Relaxed structures: Im-3m Nb(110) on P21/m Nb2Se3(10-1)

18 cells of Nb(110) on 4 of Nb2Se3(10-1), with [2-21] along [101]; the film is strained by +0.8% and −1.2% in the plane and +0.2% along its normal. The learned potential PET-MAD placed the film on the substrate, for up to three pairs of terminations. DFT then relaxed up to 6 Å on each side of the interface, with the rest of the substrate held and the rest of the film rigid, and the same atoms of each slab alone.

The interface (Nb122Se48), relaxed in r2SCAN+rVV10:
170
Lattice="0 9.9641 0 -13.8113 0 0 0 0 34.56" pbc="T T F"
Se -11.221 6.445 6.874
Se -7.769 6.445 6.874
Se -4.316 6.445 6.874
Se -0.863 6.445 6.874
Se -12.942 9.724 7.011
Se -9.489 9.724 7.011
Se -6.037 9.724 7.011
Se -2.584 9.724 7.011
Se -12.943 3.458 7.372
Se -9.49 3.458 7.372
Se -6.037 3.458 7.372
Se -2.584 3.458 7.372
Nb -11.216 1.621 7.841
Nb -7.763 1.621 7.841
Nb -4.31 1.621 7.841
Nb -0.857 1.621 7.841
Nb -11.22 8.319 8.585
Nb -7.767 8.319 8.585
Nb -4.314 8.319 8.585
Nb -0.861 8.319 8.585
Nb -12.949 5.904 8.716
Nb -9.496 5.904 8.716
Nb -6.044 5.904 8.716
Nb -2.591 5.904 8.716
Nb -12.945 2.658 9.886
Nb -9.493 2.658 9.886
Nb -6.04 2.658 9.886
Nb -2.587 2.658 9.886
Se -11.219 0.767 10.178
Se -7.766 0.767 10.178
Se -4.313 0.767 10.178
Se -0.861 0.767 10.178
Se -12.946 7.795 10.385
Se -9.493 7.795 10.385
Se -6.04 7.795 10.385
Se -2.587 7.795 10.385
Se -11.217 4.665 10.532
Se -7.764 4.665 10.532
Se -4.311 4.665 10.532
Se -0.858 4.665 10.532
Se -2.57 2.563 12.747
Se -9.489 2.526 12.822
Se -12.928 2.555 12.839
Se -7.812 9.32 12.843
Se -4.31 9.276 12.847
Se -6.038 2.509 12.865
Se -11.232 9.31 12.894
Se -0.801 9.316 12.862
Se -12.908 6.379 13.309
Se -9.486 6.362 13.308
Se -6.066 6.363 13.302
Se -2.565 6.381 13.259
Nb -4.31 4.514 13.522
Nb -11.193 4.487 13.629
Nb -7.785 4.478 13.614
Nb -0.828 4.523 13.561
Nb -4.12 1.237 14.474
Nb -0.964 1.29 14.473
Nb -7.914 1.204 14.573
Nb -11.134 1.254 14.552
Nb -9.495 8.775 14.643
Nb -6.085 8.831 14.613
Nb -2.55 8.782 14.618
Nb -12.937 8.8 14.7
Nb -12.908 5.549 15.74
Nb -9.434 5.485 15.748
Nb -5.823 5.484 15.738
Nb -2.765 5.601 15.729
Se -4.216 3.491 15.902
Se -0.932 3.762 16.037
Se -7.672 3.637 16.138
Se -11.173 3.616 16.186
Se -7.703 7.434 16.244
Se -5.991 0.806 16.275
Se -12.994 0.855 16.288
Se -0.884 7.463 16.318
Se -4.35 7.709 16.274
Se -2.482 0.629 16.406
Se -11.171 7.505 16.4
Se -9.593 0.595 16.495
Nb -11.465 1.817 18.359
Nb -9.239 3.62 18.396
Nb -3.943 4.034 18.427
Nb -7.037 5.252 18.436
Nb -1.49 5.582 18.408
Nb -2.354 8.387 18.353
Nb -6.219 2.449 18.451
Nb -0.765 2.849 18.53
Nb -12.274 4.543 18.515
Nb -13.048 7.321 18.451
Nb -5.413 9.519 18.52
Nb -0.028 0.104 18.634
Nb -10.061 6.286 18.587
Nb -4.599 6.628 18.586
Nb -10.723 9.037 18.61
Nb -8.341 0.797 18.733
Nb -3.22 1.262 18.753
Nb -7.671 7.991 18.754
Nb -9.996 1.331 20.821
Nb -13.066 2.365 20.818
Nb -7.705 2.988 20.812
Nb -2.323 3.456 20.81
Nb -10.781 4.048 20.832
Nb -5.415 4.58 20.832
Nb -0.046 5.116 20.815
Nb -3.077 6.182 20.824
Nb -0.825 7.857 20.788
Nb -3.852 8.968 20.837
Nb -12.312 9.556 20.818
Nb -6.878 0.186 20.915
Nb -1.575 0.673 20.858
Nb -4.672 1.842 20.899
Nb -8.466 5.708 20.853
Nb -11.566 6.764 20.85
Nb -6.131 7.335 20.899
Nb -9.247 8.5 20.904
Nb -0.032 0.152 23.16
Nb -8.472 0.706 23.16
Nb -3.101 1.259 23.16
Nb -11.541 1.813 23.16
Nb -6.17 2.366 23.16
Nb -0.799 2.92 23.16
Nb -9.24 3.474 23.16
Nb -3.869 4.027 23.16
Nb -12.309 4.581 23.16
Nb -6.938 5.134 23.16
Nb -1.567 5.688 23.16
Nb -10.007 6.241 23.16
Nb -4.636 6.795 23.16
Nb -13.076 7.349 23.16
Nb -7.705 7.902 23.16
Nb -2.334 8.456 23.16
Nb -10.774 9.009 23.16
Nb -5.403 9.563 23.16
Nb -6.938 0.156 25.506
Nb -1.567 0.709 25.506
Nb -10.007 1.263 25.506
Nb -4.636 1.816 25.506
Nb -13.076 2.37 25.506
Nb -7.706 2.924 25.506
Nb -2.334 3.477 25.506
Nb -10.775 4.031 25.506
Nb -5.404 4.584 25.506
Nb -0.033 5.138 25.506
Nb -8.473 5.691 25.506
Nb -3.102 6.245 25.506
Nb -11.542 6.798 25.506
Nb -6.171 7.352 25.506
Nb -0.8 7.905 25.506
Nb -9.24 8.459 25.506
Nb -3.869 9.013 25.506
Nb -12.309 9.566 25.506
Nb -0.035 0.158 27.735
Nb -8.475 0.712 27.735
Nb -3.104 1.265 27.735
Nb -11.544 1.819 27.735
Nb -6.173 2.372 27.735
Nb -0.802 2.926 27.735
Nb -9.243 3.479 27.735
Nb -3.871 4.033 27.735
Nb -12.312 4.586 27.735
Nb -6.941 5.14 27.735
Nb -1.57 5.694 27.735
Nb -10.01 6.247 27.735
Nb -4.639 6.801 27.735
Nb -13.079 7.354 27.735
Nb -7.708 7.908 27.735
Nb -2.337 8.461 27.735
Nb -10.777 9.015 27.735
Nb -5.406 9.569 27.735

The strained slab of Im-3m Nb(110) alone (Nb90), relaxed in r2SCAN+rVV10:
90
Lattice="0 9.9641 0 -13.8113 0 0 0 0 22.4" pbc="T T F"
Nb -0.018 0.149 6.641
Nb -8.459 0.703 6.641
Nb -3.088 1.257 6.641
Nb -11.528 1.809 6.641
Nb -6.157 2.364 6.641
Nb -0.785 2.918 6.641
Nb -9.226 3.471 6.641
Nb -3.855 4.024 6.641
Nb -12.296 4.576 6.64
Nb -6.924 5.131 6.641
Nb -1.553 5.686 6.641
Nb -9.993 6.238 6.641
Nb -4.622 6.791 6.641
Nb -13.062 7.346 6.64
Nb -7.69 7.9 6.641
Nb -2.32 8.454 6.64
Nb -10.76 9.006 6.641
Nb -5.391 9.557 6.64
Nb -6.921 0.149 8.877
Nb -1.55 0.703 8.877
Nb -9.99 1.256 8.877
Nb -4.619 1.81 8.877
Nb -13.059 2.363 8.877
Nb -7.688 2.917 8.877
Nb -2.317 3.471 8.877
Nb -10.757 4.024 8.876
Nb -5.386 4.577 8.877
Nb -0.015 5.131 8.877
Nb -8.455 5.685 8.877
Nb -3.084 6.238 8.877
Nb -11.525 6.792 8.877
Nb -6.154 7.345 8.877
Nb -0.782 7.899 8.877
Nb -9.223 8.453 8.877
Nb -3.852 9.006 8.877
Nb -12.292 9.559 8.877
Nb -0.011 0.149 11.199
Nb -8.451 0.702 11.199
Nb -3.08 1.256 11.199
Nb -11.521 1.81 11.199
Nb -6.15 2.363 11.199
Nb -0.778 2.917 11.199
Nb -9.219 3.47 11.199
Nb -3.848 4.024 11.199
Nb -12.288 4.577 11.199
Nb -6.917 5.131 11.199
Nb -1.546 5.684 11.199
Nb -9.986 6.238 11.199
Nb -4.615 6.792 11.199
Nb -13.055 7.345 11.199
Nb -7.684 7.899 11.199
Nb -2.313 8.452 11.199
Nb -10.753 9.006 11.199
Nb -5.382 9.559 11.199
Nb -6.917 0.152 13.546
Nb -1.546 0.706 13.546
Nb -9.987 1.259 13.546
Nb -4.615 1.813 13.546
Nb -13.056 2.366 13.546
Nb -7.685 2.92 13.546
Nb -2.314 3.474 13.546
Nb -10.754 4.027 13.546
Nb -5.383 4.581 13.546
Nb -0.012 5.134 13.546
Nb -8.452 5.688 13.546
Nb -3.081 6.241 13.546
Nb -11.521 6.795 13.546
Nb -6.15 7.349 13.546
Nb -0.779 7.902 13.546
Nb -9.219 8.456 13.546
Nb -3.848 9.009 13.546
Nb -12.289 9.563 13.546
Nb -0.014 0.154 15.775
Nb -8.454 0.708 15.775
Nb -3.083 1.262 15.775
Nb -11.524 1.815 15.775
Nb -6.153 2.369 15.775
Nb -0.781 2.922 15.775
Nb -9.222 3.476 15.775
Nb -3.851 4.029 15.775
Nb -12.291 4.583 15.775
Nb -6.92 5.137 15.775
Nb -1.549 5.69 15.775
Nb -9.989 6.244 15.775
Nb -4.618 6.797 15.775
Nb -13.058 7.351 15.775
Nb -7.687 7.904 15.775
Nb -2.316 8.458 15.775
Nb -10.756 9.011 15.775
Nb -5.385 9.565 15.775
